Relaxed structures from a DFT study of these cases:
- an O vacancy with added N near the interface of amorphous Al2O3 on amorphous In3GaZn2O8
- an O vacancy near the interface of amorphous Al2O3 on amorphous In3GaZn2O8

They can include metastable forms and reference structures, such as a clean host or a free molecule. Learned potentials proposed many of the starting structures, and made any amorphous part.

A periodic cell (Al52Ga10In30NO157Zn20, charge +1), relaxed in r2SCAN:
270
Lattice="11 0 0 0 11 0 0 0 26.1985" pbc="T T T"
O 0.39 7.684 0.029
In 8.356 3.465 0.253
O 7.445 9.449 0.257
In 2.572 3.731 0.593
O 5.675 6.98 0.564
O 10.998 10.759 0.633
Zn 6.821 0.171 0.848
Zn 3.628 0.36 0.811
O 9.216 5.244 0.859
O 5.975 3.104 1.135
Ga 5.778 5.103 1.058
In 3.687 7.413 1.091
In 9.376 9.356 1.107
O 3.892 5.165 1.422
In 0.047 6.037 1.403
Zn 0.068 2.351 1.585
O 9.191 2.322 1.711
O 3.161 9.585 1.671
Zn 1.313 10.119 1.817
O 3.29 2.065 1.927
O 1.006 4.061 2.127
O 9.437 7.546 2.34
O 5.693 0.089 2.426
Zn 8.448 5.79 2.603
O 8.743 10.616 2.673
O 0.888 0.953 2.761
In 5.319 2.128 2.82
O 6.537 5.574 2.758
O 3.964 7.29 3.121
Zn 4.145 5.196 3.42
O 0.666 6.629 3.408
Ga 10.284 0.167 3.546
Zn 8.825 2.797 3.52
O 0.226 9.516 3.531
In 4.263 9.53 3.533
Ga 2.399 1.659 3.553
O 7.133 1.979 3.936
O 9.467 4.589 3.922
Ga 10.204 7.802 4.027
O 4.696 3.541 4.21
In 0.668 4.509 4.219
O 6.122 8.947 4.197
In 7.242 10.715 4.219
O 3.571 0.436 4.296
Zn 2.351 7.183 4.292
O 9.985 1.592 4.624
In 6.445 6.916 4.561
O 2.658 5.35 4.785
O 1.776 2.709 4.915
O 8.558 7.188 4.973
O 2.954 8.79 5.171
Zn 1.17 9.56 5.292
In 6.307 2.922 5.634
O 8.875 10.203 5.595
O 6.87 5.042 5.666
O 10.893 8.108 5.787
O 6.339 0.531 6.006
In 8.983 5.043 6.001
Zn 4.304 0.559 6.081
In 3.115 3.988 6.23
O 0.132 4.925 6.198
O 5.109 6.931 6.211
In 9.166 1.092 6.494
Zn 1.167 1.661 6.519
O 4.497 2.443 6.61
O 8.129 3.001 6.733
In 8.916 8.441 6.824
O 1.168 10.71 6.799
Zn 0.415 6.62 7.019
In 3.9 8.302 7.092
Zn 5.863 5.527 7.301
O 10.614 2.054 7.523
O 9.4 6.458 7.615
O 4.295 10.334 7.608
O 2.115 2.89 7.744
O 1.803 7.81 7.816
O 7.164 8.747 7.939
In 6.44 10.777 8.009
O 4.166 4.774 8.069
Ga 0.954 9.524 8.167
O 8.364 0.578 8.387
In 3.991 2.587 8.702
O 10.199 9.172 8.732
In 7.772 2.811 8.836
O 5.946 1.743 8.9
O 6.829 4.875 8.892
In 0.382 3.054 9.125
Zn 8.655 5.632 9.211
O 4.369 8.059 9.208
O 9.435 3.881 9.687
Zn 2.303 7.541 9.774
O 1.823 9.692 9.797
In 6.567 8.172 9.869
In 3.959 10.136 9.869
O 3.272 1.11 10.003
In 4.834 5.24 10.047
In 9.268 0.104 10.18
O 6.083 10.214 10.174
Ga 10.176 8.079 10.291
O 10.86 1.368 10.382
O 1.87 3.771 10.373
O 8.52 7.23 10.372
Zn 1.505 0.461 10.649
O 0.553 6.935 10.565
O 4.644 3.285 10.714
Zn 5.954 1.668 10.907
O 7.947 1.69 10.862
O 3.218 6.356 11.044
O 6.02 6.539 11.142
O 9.883 9.532 11.491
Ga 3.011 2.778 11.564
In 9.217 2.982 11.826
In 1.448 5.352 11.802
O 3.718 9.564 12.015
Zn 7.882 6.414 12.107
O 2.103 1.316 12.312
O 10.851 4.034 12.338
In 4.482 7.513 12.303
O 7.918 4.547 12.54
O 5.307 1.249 12.668
O 6.239 8.591 12.687
O 2.904 4.123 12.833
Zn 5.527 10.368 12.786
O 9.994 1.411 13.266
Ga 9.929 8.978 13.276
O 8.71 7.585 13.465
Ga 0.807 1.454 13.559
In 2.467 9.515 13.681
O 0.634 8.431 13.756
O 0.891 5.713 13.96
O 3.408 7.575 14.033
Al 10.942 4.27 14.055
Ga 5.887 2.08 14.175
O 5.674 3.926 14.235
Al 7.531 4.248 14.238
Zn 3.845 4.535 14.35
O 7.693 2.442 14.444
O 1.328 0.02 14.608
In 7.137 8.509 14.573
O 0.912 2.934 14.661
O 6.354 10.463 14.666
O 9.41 9.933 14.804
O 9.429 4.547 14.902
Al 0.751 7.108 14.941
In 9.105 1.074 15.177
O 7.282 5.74 15.319
O 3.003 9.396 15.791
O 5.237 1.576 15.891
O 4.052 5.779 15.928
Al 8.985 5.95 15.912
O 10.2 7.265 15.858
Al 3.624 7.646 15.877
O 5.602 7.7 15.953
O 3.006 3.53 16.244
O 1.904 6.848 16.23
Al 6.132 0.068 16.28
Al 9.747 8.976 16.303
Al 1.77 10.568 16.31
Al 1.19 2.649 16.379
Al 5.787 5.871 16.371
O 10.371 2.067 16.63
O 8.058 8.502 16.614
Al 2.402 5.181 16.725
O 7.815 0.397 16.791
O 2.015 1.204 16.931
Al 4.561 2.895 16.892
O 0.238 9.771 16.98
O 0.669 4.228 17.135
O 5.763 4.187 17.179
O 5.449 9.871 17.397
Al 9.767 3.504 17.482
O 8.896 5.095 17.468
Al 6.517 8.3 17.478
O 8.035 2.845 17.885
O 6.648 6.407 17.945
O 3.827 7.766 17.902
Al 7.278 4.443 18.084
O 2.529 10.332 18.297
Al 7.926 1.178 18.372
O 4.247 2.087 18.411
Al 4.033 9.437 18.358
O 2.541 5.279 18.496
Al 2.62 1.223 18.703
Al 0.777 9.629 18.724
Al 2.679 6.955 18.965
O 1.438 2.521 19.069
Al 1.064 4.338 19.082
O 1.299 7.993 19.116
O 6.463 0.57 19.174
O 6.81 8.548 19.231
O 10.176 3.447 19.282
O 10.107 9.036 19.314
O 10.96 5.713 19.397
O 9.289 0.881 19.452
Al 10.866 1.799 19.694
Al 7.204 6.826 19.669
O 0.574 0.079 19.793
Al 5.109 1.552 19.908
O 7.499 4.741 19.85
Al 10.655 7.401 19.882
Al 9.393 5.03 20.026
O 8.899 6.801 20.122
O 4.517 9.382 20.151
Al 6.405 9.99 20.286
O 3.429 0.926 20.359
Al 9.597 10.341 20.371
O 3.311 6.832 20.624
O 5.86 6.374 20.79
O 5.949 2.833 20.9
O 1.686 4.433 21.026
O 8.004 10.197 21.07
Al 6.105 4.638 21.247
Al 4.813 7.783 21.266
O 5.588 0.363 21.419
O 0.35 1.843 21.45
O 0.384 7.24 21.515
Al 3.814 10.56 21.478
O 2.131 9.873 21.559
Al 0.846 0.107 21.709
Al 2.948 5.501 21.718
O 9.751 4.686 21.767
O 6.18 8.74 21.917
O 10.4 10.179 21.969
Al 1.4 3.031 22.111
O 4.328 4.478 22.118
Al 6.446 1.712 22.235
Al 1.819 8.185 22.249
Al 0.235 5.638 22.439
O 3.668 8.221 22.617
Al 7.608 9.421 22.587
O 7.172 4.696 22.742
O 8.148 2.05 22.753
Al 8.713 3.774 22.882
O 2.785 2.325 22.99
O 2.007 6.25 23.058
O 0.693 4.017 23.319
O 3.978 10.865 23.339
O 8.936 8.64 23.394
Al 4.138 3.35 23.486
O 1.039 0.355 23.567
O 5.595 2.354 23.652
Al 10.486 9.61 23.728
O 7.028 10.803 23.665
O 0.967 8.552 23.768
O 5.085 6.252 23.895
Al 2.664 0.818 23.987
O 10.557 6.187 24.05
Al 8.304 0.974 24.228
Al 6.596 5.574 24.191
Al 4.189 7.661 24.187
Al 5.376 10.598 24.385
O 9.305 3.773 24.538
Al 9.266 7.29 24.499
O 9.795 0.159 24.562
O 7.592 6.902 24.836
Al 1.257 6.957 24.752
Al 0.033 4.086 24.911
O 5.317 8.897 24.867
O 3.999 3.337 25.264
Al 0.422 0.729 25.39
O 2.923 7.413 25.388
O 6.564 4.418 25.518
O 7.473 1.693 25.615
Al 5.706 2.541 25.56
O 2.288 0.722 25.672
N 10.167 8.353 25.667
O 5.17 0.683 25.791
O 0.389 2.534 25.792
O 1.178 5.187 25.811
Al 6.612 8.078 25.81

A periodic cell (Al52Ga10In30NO157Zn20, charge +1), relaxed in r2SCAN:
270
Lattice="11 0 0 0 11 0 0 0 26.1985" pbc="T T T"
O 0.113 10.016 0.103
In 8.348 3.493 0.277
O 7.329 9.422 0.299
O 5.539 7.033 0.588
In 2.636 3.625 0.7
Zn 3.51 0.246 0.765
Zn 6.779 0.195 0.843
O 9.291 5.17 1.021
In 3.445 7.306 1.045
O 1.256 7.471 0.969
O 5.946 3.115 1.127
Ga 5.754 5.167 1.07
In 8.998 8.914 1.393
O 3.879 5.115 1.453
Zn 0.017 2.315 1.578
In 0.189 5.764 1.58
O 3.16 9.537 1.646
O 9.136 2.245 1.699
Zn 1.2 9.399 1.771
O 3.274 1.932 1.917
O 1.035 3.836 2.323
O 5.726 0.059 2.456
O 0.818 0.703 2.488
O 9.288 7.323 2.595
Zn 8.441 5.516 2.75
O 8.751 10.515 2.656
In 5.312 2.089 2.81
O 6.511 5.548 2.783
O 3.859 7.202 3.113
Ga 10.332 0.002 3.483
Ga 2.275 1.423 3.458
Zn 8.852 2.626 3.55
Zn 4.159 5.16 3.453
O 0.202 9.315 3.544
In 4.237 9.373 3.5
O 0.556 6.411 3.645
O 7.133 1.89 3.95
O 9.446 4.398 4.07
O 6.143 8.833 4.097
O 4.715 3.48 4.226
Ga 10.168 7.611 4.214
In 7.213 10.637 4.226
O 3.457 0.244 4.274
Zn 2.304 7.041 4.334
In 0.644 4.303 4.395
O 10.052 1.405 4.591
In 6.469 6.838 4.613
O 2.647 5.211 4.826
O 1.778 2.481 4.886
O 8.539 7.057 5.161
O 2.956 8.639 5.215
Zn 1.194 9.426 5.312
O 8.818 10.091 5.627
In 6.321 2.809 5.656
O 6.856 4.923 5.704
O 10.882 8.044 5.913
Zn 4.256 0.435 6.035
O 6.285 0.415 5.99
In 8.961 4.935 6.13
In 3.181 3.841 6.199
O 5.165 6.888 6.269
O 0.111 4.792 6.356
In 9.218 0.969 6.496
Zn 1.229 1.519 6.554
O 4.512 2.304 6.615
O 8.155 2.875 6.746
O 1.172 10.59 6.808
In 8.902 8.371 6.94
Zn 0.406 6.518 7.121
In 3.9 8.214 7.139
Zn 5.879 5.446 7.335
O 10.655 1.929 7.53
O 4.277 10.261 7.615
O 2.139 2.812 7.732
O 9.411 6.384 7.718
O 1.81 7.718 7.877
O 7.153 8.703 8.029
In 6.425 10.727 8.013
O 4.192 4.683 8.078
Ga 0.952 9.43 8.194
O 8.366 0.506 8.39
In 4.01 2.527 8.711
O 10.196 9.113 8.771
O 5.962 1.693 8.898
In 7.8 2.74 8.855
O 6.853 4.794 8.926
In 0.401 3.011 9.098
Zn 8.648 5.576 9.307
O 4.374 8.014 9.262
O 9.463 3.823 9.703
Zn 2.311 7.487 9.827
O 1.807 9.649 9.824
In 3.942 10.099 9.862
O 3.257 1.071 10.007
In 6.574 8.175 9.975
In 4.853 5.187 10.063
In 9.28 0.071 10.185
O 6.062 10.223 10.2
Ga 10.184 8.036 10.343
O 10.858 1.351 10.399
O 1.86 3.726 10.385
O 8.525 7.198 10.431
O 0.56 6.896 10.622
Zn 1.492 0.429 10.666
O 4.654 3.233 10.719
Zn 5.972 1.607 10.909
O 7.966 1.66 10.877
O 3.232 6.289 11.071
O 6.033 6.483 11.176
O 9.878 9.513 11.506
Ga 3.023 2.732 11.564
In 9.253 2.952 11.847
In 1.456 5.296 11.839
O 3.736 9.54 11.994
Zn 7.9 6.384 12.159
O 2.106 1.288 12.322
In 4.497 7.485 12.298
O 10.854 4.033 12.421
O 7.959 4.525 12.578
O 6.261 8.597 12.643
O 5.299 1.254 12.678
Zn 5.519 10.369 12.767
O 2.903 4.055 12.854
O 10.021 1.424 13.296
Ga 9.936 8.989 13.293
O 8.716 7.585 13.5
Ga 0.841 1.476 13.599
In 2.464 9.511 13.628
O 0.64 8.405 13.711
O 0.953 5.674 14.041
O 3.407 7.572 14.003
Al 10.959 4.258 14.146
Ga 5.893 2.093 14.175
O 5.685 3.938 14.241
Al 7.543 4.244 14.272
Zn 3.85 4.528 14.351
O 7.702 2.442 14.465
In 7.143 8.545 14.555
O 6.355 10.486 14.646
O 1.31 10.98 14.566
O 0.897 2.904 14.757
O 9.417 9.961 14.805
Al 0.772 7.124 14.933
O 9.435 4.548 14.989
In 9.162 1.128 15.213
O 7.277 5.748 15.33
O 3.086 9.445 15.711
O 10.227 7.294 15.839
Al 3.652 7.689 15.836
O 5.243 1.621 15.905
O 4.053 5.812 15.888
Al 8.974 6.021 15.915
O 5.63 7.728 15.93
O 1.931 6.953 16.227
Al 1.826 10.577 16.246
Al 6.152 0.117 16.253
O 2.99 3.58 16.282
Al 9.78 8.995 16.287
Al 5.775 5.897 16.372
Al 1.205 2.702 16.517
O 8.093 8.505 16.607
O 10.371 2.132 16.748
Al 2.375 5.251 16.674
O 7.827 0.461 16.779
O 2.036 1.196 16.87
Al 4.543 2.933 16.921
O 0.294 9.771 16.921
O 0.621 4.387 17.063
O 5.743 4.238 17.229
Al 9.775 3.668 17.444
O 5.517 9.911 17.376
O 8.888 5.24 17.504
Al 6.547 8.332 17.462
O 3.87 7.82 17.842
O 8.041 2.968 17.862
O 6.628 6.464 17.968
Al 7.279 4.548 18.122
O 2.594 10.325 18.209
Al 7.913 1.304 18.322
Al 4.092 9.48 18.298
O 4.188 2.095 18.417
O 2.54 5.375 18.433
Al 2.522 1.206 18.683
Al 0.839 9.695 18.65
O 1.412 2.659 18.786
Al 2.703 7.04 18.9
Al 1.102 4.457 19.077
O 6.461 0.694 19.159
O 1.331 8.08 19.165
O 6.835 8.629 19.221
O 10.175 3.6 19.275
O 10.155 9.167 19.25
O 9.322 0.97 19.352
O 0.798 0.309 19.522
Al 10.875 1.943 19.52
O 0.042 5.833 19.523
Al 7.23 6.906 19.676
Al 5.052 1.64 19.912
O 7.54 4.835 19.9
Al 10.678 7.533 19.93
Al 9.447 5.161 20.091
O 8.928 6.926 20.089
O 4.535 9.474 20.1
Al 6.374 10.094 20.236
Al 9.47 10.433 20.219
O 3.341 0.997 20.393
O 3.439 6.864 20.495
O 5.931 6.477 20.841
O 5.904 2.946 20.904
O 1.866 4.362 20.875
O 7.961 10.325 21.04
Al 4.825 7.861 21.214
O 0.421 2.006 21.275
Al 6.123 4.747 21.3
Al 0.97 0.291 21.402
O 5.555 0.465 21.39
O 2.1 9.921 21.489
Al 3.796 10.593 21.454
Al 2.969 5.556 21.571
O 0.191 7.528 21.643
O 10.445 10.469 21.657
O 9.765 4.918 21.88
O 6.159 8.852 21.898
Al 1.372 3.194 22.09
Al 6.419 1.819 22.217
O 4.364 4.635 22.198
Al 1.777 8.258 22.304
O 3.663 8.337 22.535
Al 7.564 9.556 22.561
O 8.129 2.181 22.745
Al 0.204 5.952 22.699
O 7.183 4.81 22.808
O 1.994 6.4 22.765
Al 8.728 3.91 22.919
O 2.731 2.469 23.029
O 0.682 4.19 23.345
O 9.021 8.917 23.292
Al 10.536 9.994 23.321
O 3.926 10.967 23.293
O 0.977 0.474 23.393
Al 4.128 3.453 23.51
O 6.984 10.915 23.642
O 5.571 2.416 23.656
O 0.893 8.889 23.802
Al 2.596 0.907 23.906
O 5.214 6.479 24.013
Al 4.125 7.779 24.124
Al 8.263 1.084 24.198
Al 6.707 5.734 24.262
O 10.663 6.624 24.348
O 9.76 0.242 24.433
Al 5.317 10.711 24.35
O 9.332 3.878 24.569
Al 9.338 7.784 24.583
O 5.237 9.028 24.83
O 7.71 7.136 24.901
Al 0.081 3.895 24.961
O 2.792 7.638 25.229
Al 0.385 0.604 25.252
O 4.018 3.385 25.289
Al 0.975 7.766 25.283
O 2.201 0.664 25.584
O 7.441 1.746 25.604
Al 5.665 2.546 25.579
O 6.637 4.579 25.596
O 5.114 0.726 25.801
O 0.174 2.292 25.767
Al 6.431 8.119 25.779
N 10.33 8.73 25.937
O 1.122 4.818 26.035

A periodic cell (Al52Ga10In30NO157Zn20, net moment 1 μB), relaxed in r2SCAN:
270
Lattice="11 0 0 0 11 0 0 0 26.1985" pbc="T T T"
O 0.558 10.186 0.169
In 8.274 3.483 0.293
O 7.469 9.415 0.359
In 2.586 3.669 0.575
O 9.272 5.376 0.631
O 5.555 7.1 0.596
Zn 6.843 0.184 0.794
Zn 3.564 0.345 0.759
Ga 5.729 5.209 1.034
O 5.979 3.158 1.137
In 3.532 7.46 1.109
In 9.38 9.19 1.12
O 1.399 7.751 1.189
O 3.854 5.174 1.42
In 0.303 5.976 1.522
Zn 0.103 2.4 1.568
O 9.228 2.474 1.739
O 3.309 9.688 1.746
O 3.304 2.045 1.931
Zn 1.359 9.775 1.96
O 1.042 4 2.302
O 9.51 7.46 2.407
O 5.847 0.109 2.471
O 0.87 0.83 2.602
Zn 8.532 5.762 2.601
O 8.894 10.604 2.57
O 6.633 5.6 2.676
In 5.349 2.124 2.799
O 4.016 7.237 3.181
Zn 4.073 5.142 3.402
Ga 2.361 1.562 3.496
Ga 10.352 0.118 3.572
Zn 8.861 2.789 3.572
O 0.258 9.456 3.631
In 4.333 9.486 3.566
O 0.635 6.525 3.653
O 7.179 1.979 3.947
O 9.466 4.589 3.945
Ga 10.225 7.73 4.132
O 4.73 3.527 4.206
O 6.201 8.919 4.189
In 7.285 10.717 4.159
O 3.558 0.381 4.29
Zn 2.389 7.128 4.321
In 0.664 4.42 4.352
In 6.417 6.87 4.517
O 10.055 1.569 4.615
O 2.669 5.287 4.848
O 1.798 2.591 4.915
O 8.55 7.162 5.013
O 2.993 8.738 5.217
Zn 1.217 9.487 5.37
O 8.897 10.202 5.544
In 6.324 2.883 5.639
O 6.855 5.007 5.652
O 10.867 8.112 5.903
O 6.352 0.492 5.985
In 8.953 5.051 6.03
Zn 4.314 0.512 6.061
In 3.169 3.91 6.231
O 0.086 4.858 6.309
O 5.178 6.945 6.251
In 9.18 1.08 6.48
Zn 1.213 1.589 6.547
O 4.531 2.384 6.628
O 8.149 2.983 6.741
In 8.887 8.44 6.842
O 1.215 10.658 6.855
Zn 0.388 6.582 7.082
In 3.92 8.268 7.133
Zn 5.883 5.507 7.311
O 10.646 1.977 7.537
O 4.302 10.315 7.621
O 9.369 6.454 7.651
O 2.138 2.852 7.751
O 1.806 7.765 7.862
O 7.178 8.756 7.993
In 6.435 10.773 8.009
O 4.192 4.737 8.077
Ga 0.951 9.477 8.213
O 8.369 0.561 8.368
In 4.005 2.555 8.724
In 7.789 2.788 8.85
O 10.192 9.167 8.782
O 5.959 1.727 8.914
O 6.844 4.841 8.903
In 0.391 3.026 9.121
Zn 8.658 5.607 9.247
O 4.384 8.043 9.246
O 9.453 3.857 9.698
Zn 2.299 7.503 9.812
O 1.82 9.659 9.84
In 6.578 8.184 9.935
In 3.955 10.118 9.883
O 3.26 1.089 10.024
In 4.846 5.208 10.059
In 9.284 0.071 10.154
O 6.077 10.228 10.186
Ga 10.173 8.055 10.334
O 10.86 1.347 10.394
O 1.863 3.737 10.39
O 8.517 7.206 10.405
O 0.542 6.899 10.594
Zn 1.496 0.433 10.688
O 4.647 3.255 10.727
Zn 5.974 1.628 10.926
O 7.965 1.66 10.859
O 3.217 6.311 11.056
O 6.026 6.507 11.159
O 9.863 9.518 11.508
Ga 3.014 2.738 11.58
In 1.442 5.306 11.839
In 9.235 2.933 11.856
O 3.714 9.541 12.015
Zn 7.885 6.37 12.133
O 2.096 1.289 12.343
In 4.485 7.486 12.304
O 10.855 3.991 12.396
O 7.928 4.507 12.556
O 5.292 1.244 12.683
O 6.237 8.596 12.662
Zn 5.493 10.361 12.81
O 2.898 4.074 12.853
O 9.997 1.392 13.302
Ga 9.903 8.969 13.292
O 8.682 7.57 13.475
Ga 0.816 1.432 13.617
O 0.605 8.378 13.718
In 2.438 9.473 13.659
O 0.896 5.664 13.995
O 3.389 7.535 14.006
Al 10.943 4.221 14.124
Ga 5.868 2.062 14.204
O 5.665 3.906 14.228
Al 7.519 4.216 14.255
Zn 3.83 4.492 14.375
O 7.68 2.412 14.456
In 7.112 8.505 14.575
O 1.277 10.942 14.598
O 0.899 2.883 14.742
O 6.322 10.454 14.676
O 9.384 9.918 14.816
O 9.409 4.516 14.942
Al 0.722 7.085 14.932
In 9.113 1.075 15.219
O 7.254 5.707 15.329
O 3.02 9.379 15.734
O 10.175 7.247 15.839
O 5.215 1.576 15.923
O 4.022 5.762 15.907
Al 8.951 5.946 15.924
Al 3.609 7.63 15.857
O 5.591 7.677 15.935
O 1.885 6.876 16.21
Al 6.115 0.067 16.295
O 2.97 3.523 16.287
Al 9.732 8.95 16.305
Al 1.772 10.513 16.302
Al 5.75 5.845 16.382
Al 1.183 2.641 16.505
O 8.044 8.472 16.617
O 10.349 2.066 16.698
Al 2.337 5.188 16.695
O 7.799 0.396 16.798
O 2.007 1.142 16.894
Al 4.505 2.869 16.957
O 0.229 9.713 16.976
O 0.602 4.309 17.065
O 5.716 4.173 17.216
O 5.449 9.847 17.382
Al 9.75 3.561 17.46
O 8.86 5.137 17.494
Al 6.499 8.279 17.478
O 8.013 2.871 17.864
O 3.804 7.755 17.85
O 6.6 6.403 17.959
Al 7.245 4.452 18.116
O 2.525 10.257 18.223
Al 4.032 9.413 18.328
Al 7.884 1.211 18.368
O 2.508 5.312 18.444
O 4.157 2.038 18.45
Al 2.491 1.134 18.73
Al 0.773 9.627 18.728
O 1.377 2.571 18.833
Al 2.66 6.972 18.944
Al 1.087 4.377 19.112
O 6.415 0.609 19.158
O 1.281 8.002 19.204
O 6.78 8.559 19.229
O 10.151 3.501 19.255
O 9.288 0.889 19.405
O 10.114 9.098 19.363
O 0.015 5.751 19.526
O 0.728 0.2 19.631
Al 10.85 1.845 19.59
Al 7.184 6.841 19.681
O 7.48 4.74 19.879
Al 5.02 1.557 19.958
Al 9.408 5.054 20.039
Al 10.627 7.445 19.985
O 8.886 6.815 20.052
O 4.459 9.376 20.112
Al 6.322 10.005 20.277
Al 9.452 10.375 20.344
O 3.305 0.892 20.397
O 3.396 6.791 20.529
O 1.862 4.304 20.878
O 5.905 6.417 20.853
O 5.866 2.841 20.958
O 7.904 10.237 21.069
O 0.387 1.923 21.315
Al 6.101 4.656 21.281
Al 4.77 7.785 21.256
O 5.495 0.371 21.373
Al 3.733 10.489 21.482
Al 0.877 0.2 21.611
Al 2.916 5.517 21.635
O 2.022 9.834 21.587
O 0.082 7.418 21.719
O 9.761 4.715 21.763
O 6.076 8.823 21.916
O 10.346 10.392 21.86
Al 1.429 3.071 22.064
O 4.375 4.644 22.184
Al 6.442 1.641 22.274
Al 1.655 8.178 22.43
O 8.142 2.144 22.599
O 3.592 8.262 22.58
Al 7.47 9.546 22.643
Al 0.109 5.751 22.651
O 7.161 4.78 22.803
O 1.886 6.319 22.823
O 2.884 2.454 22.907
Al 8.707 3.847 22.876
O 0.734 4.016 23.311
O 3.962 10.893 23.321
O 1.105 0.586 23.44
Al 4.193 3.462 23.483
O 8.737 8.853 23.534
Al 10.2 9.747 23.503
O 6.972 0.091 23.558
O 5.606 2.404 23.676
Al 2.732 0.983 23.881
O 0.725 8.861 23.895
O 5.028 6.421 24.083
Al 8.479 1.344 24.22
O 10.13 5.645 24.177
Al 6.544 5.688 24.209
Al 4.146 7.883 24.189
Al 5.389 10.747 24.356
O 9.268 3.255 24.506
O 9.832 0.24 24.559
O 5.434 9.035 24.774
Al 10.995 3.992 24.89
O 7.59 6.897 25.008
Al 0.549 0.681 25.246
O 4.039 3.417 25.263
Al 9.26 6.51 25.376
O 2.855 8.09 25.356
O 6.577 4.498 25.532
O 2.392 0.91 25.567
Al 5.688 2.564 25.567
Al 1.086 8.517 25.648
O 7.454 1.704 25.661
O 5.164 0.73 25.825
O 0.336 2.399 25.817
Al 6.569 8.134 25.807
N 10.292 7.893 25.933
O 1.077 4.936 26.004
